Orthorhombic FePd3Cu from first principles

The starting structure is a guess, made by putting other elements into another crystal's structure, and relaxing or resizing it with learned potentials.

Method
r2SCAN: meta-GGA DFT (our DFT code), gave the structure
HSE06: hybrid DFT (our DFT code), at the r2SCAN geometry
PBEsol: plane-wave DFT (our DFT code), relaxed for itself

Computing times, on virtual CPUs of a shared AMD EPYC server
Method | k-points | One run
r2SCAN (our DFT code) | 8×8×8 | 2.4 min on 4 CPUs
r2SCAN (VASP) | 8×8×8 | not given
PBEsol (our DFT code) | 8×8×8 | 2.2 min on 2 CPUs
MS-B86bl (VASP) | 8×8×8 | not given
r2SCAN+rVV10 (our DFT code) | 8×8×8 | 1.7 min on 2 CPUs
HSE06 (our DFT code) | 8×8×8 | 2.3 min on 16 CPUs
PBEsol+DMFT (w2dynamics) | 10×10×10 | not given
One run is the wall time to compute the 10-atom cell from scratch, at fixed geometry with those k-points, plus any analysis of its bands, orbitals and charges, which differs between methods. DMFT's k-points and times are for primitive cells, which can have fewer atoms, and one run covers its bands and all the iterations of its loop.

HSE06 tends to make a metal's bands too wide and its moments too large, so a GGA is often nearer to measurement. Bulk FePd3Cu was computed with parallel spins. At its relaxed geometry under PBEsol, the lower of two antiparallel starts ends within 15 meV per magnetic atom, so the true order is left open.

Structure
The crystal is orthorhombic (Cmcm). Its primitive cell in JSON:
{"lattice_angstrom": [[0.0, 0.0, -3.9319], [-3.9482, 0.0, 0.0], [-1.9741, 8.8933, 0.0]], "species": ["Fe", "Fe", "Cu", "Cu", "Pd", "Pd", "Pd", "Pd", "Pd", "Pd"], "fractional": [[0.75, 0.8483, 0.3035], [0.25, 0.1517, 0.6965], [0.75, 0.652, 0.696], [0.25, 0.348, 0.304], [0.75, 0.4436, 0.1129], [0.25, 0.5564, 0.8871], [0.75, 0.25, 0.5], [0.25, 0.75, 0.5], [0.75, 0.0573, 0.8855], [0.25, 0.9427, 0.1145]]}

Stability
At 0 K, PBEsol finds no imaginary vibration at the zone centre.

Properties
Formation energy (eV/atom): r2SCAN gives −0.169, PBEsol gives −0.097
Spin moment per atom (μB): r2SCAN gives 0.83, HSE06 gives 0.88, PBEsol gives 0.80
Volume per atom (Å³): r2SCAN gives 13.81, PBEsol gives 13.45
Bulk modulus (GPa): PBEsol gives 194

It has no band gap in r2SCAN, and the states at the Fermi level are mainly Pd d and Fe d. It has none in HSE06 either. Dynamical mean-field theory (PBEsol+DMFT in w2dynamics; U = 6.6 eV and J = 0.82 eV on Fe d; U = 5.1 eV and J = 0.7 eV on Pd d) describes the paramagnet at 600 K. Such results depend on U and J. The paramagnet is a metal whose carriers scatter strongly off the large moments of Fe, so no mass enhancement is given. It has unscreened d moments of up to 3.0 μB.